Relaxed surfaces of SnO2 (P42/mnm)

Miller indices refer to the conventional cell with roughly a = 4.7 Å, c = 3.2 Å. A slab's termination, or an adsorbate's site, needn't be the most stable one. Unless it was free, the lattice is the bulk crystal's, which may come from another functional.

A (110) slab (20 O and 10 Sn atoms), relaxed in r2SCAN:
30
Lattice="3.1876 0 0 0 6.727 0 0 0 30.3422" pbc="T T F"
O 0 0 7.07
Sn 1.594 0 8.241
O 1.594 2.115 8.276
O 1.594 4.611 8.276
Sn 0 3.363 8.537
O 0 0 9.699
O 0 3.363 10.527
Sn 0 0 11.743
O 1.594 1.321 11.799
O 1.594 5.406 11.799
Sn 1.594 3.363 11.857
O 0 3.363 13.128
O 0 0 13.844
Sn 1.594 0 15.171
O 1.594 2.062 15.171
Sn 0 3.363 15.171
O 1.594 4.665 15.171
O 0 0 16.498
O 0 3.363 17.214
O 1.594 1.321 18.543
Sn 1.594 3.363 18.485
O 1.594 5.406 18.543
Sn 0 0 18.599
O 0 3.363 19.815
O 0 0 20.643
Sn 0 3.363 21.805
Sn 1.594 0 22.102
O 1.594 2.115 22.066
O 1.594 4.611 22.066
O 0 0 23.272

A (100) slab (12 O and 6 Sn atoms), relaxed in r2SCAN:
18
Lattice="3.1876 0 0 0 4.7567 0 0 0 28.0161" pbc="T T F"
O 1.594 4.048 6.987
Sn 0 4.656 8.022
O 1.594 1.012 8.879
O 0 3.315 9.542
Sn 1.594 2.34 10.431
O 0 1.401 11.341
O 1.594 3.782 11.901
Sn 0 4.716 12.815
O 1.594 0.892 13.732
O 0 3.271 14.284
Sn 1.594 2.338 15.201
O 0 1.404 16.115
O 1.594 3.779 16.675
Sn 0 4.718 17.585
O 1.594 0.936 18.474
O 0 3.391 19.137
Sn 1.594 2.277 19.994
O 0 1.669 21.029

A (210) slab (20 O and 10 Sn atoms), relaxed in r2SCAN with the first 12 atoms held:
30
Lattice="3.1876 0 0 0 10.6363 0 0 0 25.5023" pbc="T T F"
Sn 1.594 1.064 10.743
O 1.594 3.017 11.395
O 0 7.858 11.633
Sn 0 4.255 11.807
O 0 0.651 11.98
O 1.594 5.492 12.219
Sn 1.594 7.445 12.871
O 1.594 9.399 13.522
O 0 3.603 13.761
Sn 0 0 13.934
O 0 7.033 14.108
O 1.594 1.237 14.347
O 1.594 0.896 6.908
O 0 5.733 7.374
Sn 0 1.95 7.525
O 1.594 3.277 7.842
Sn 1.594 5.262 8.451
O 1.594 7.386 9.087
O 0 1.392 9.495
Sn 0 8.446 9.713
O 0 4.945 9.875
O 1.594 9.746 9.99
Sn 1.594 3.146 15.102
O 1.594 5.207 15.861
O 0 9.924 15.875
Sn 0 6.436 16.014
O 0 2.832 16.264
O 1.594 7.572 16.748
Sn 1.594 9.608 17.228
O 0 9.648 18.422

A (110) slab (28 O and 14 Sn atoms), relaxed in r2SCAN with the first 8 atoms held:
42
Lattice="3.1876 0 0 0 6.727 0 0 0 37.0692" pbc="T T F"
O 0 0 16.475
O 0 3.363 17.23
Sn 0 0 18.535
O 1.594 1.304 18.535
Sn 1.594 3.363 18.535
O 1.594 5.423 18.535
O 0 3.363 19.839
O 0 0 20.594
O 0 0 7.058
Sn 1.594 0 8.228
O 1.594 2.115 8.279
O 1.594 4.612 8.279
Sn 0 3.363 8.546
O 0 0 9.686
O 0 3.363 10.535
Sn 0 0 11.726
O 1.594 1.32 11.793
O 1.594 5.407 11.793
Sn 1.594 3.363 11.869
O 0 3.363 13.14
O 0 0 13.827
Sn 1.594 0 15.143
O 1.594 2.059 15.17
Sn 0 3.363 15.192
O 1.594 4.668 15.17
Sn 1.594 0 21.926
O 1.594 2.059 21.899
Sn 0 3.363 21.878
O 1.594 4.668 21.899
O 0 0 23.242
O 0 3.363 23.929
Sn 1.594 3.363 25.2
Sn 0 0 25.343
O 1.594 1.32 25.277
O 1.594 5.407 25.277
O 0 3.363 26.534
O 0 0 27.383
Sn 0 3.363 28.524
Sn 1.594 0 28.841
O 1.594 2.115 28.79
O 1.594 4.612 28.79
O 0 0 30.012
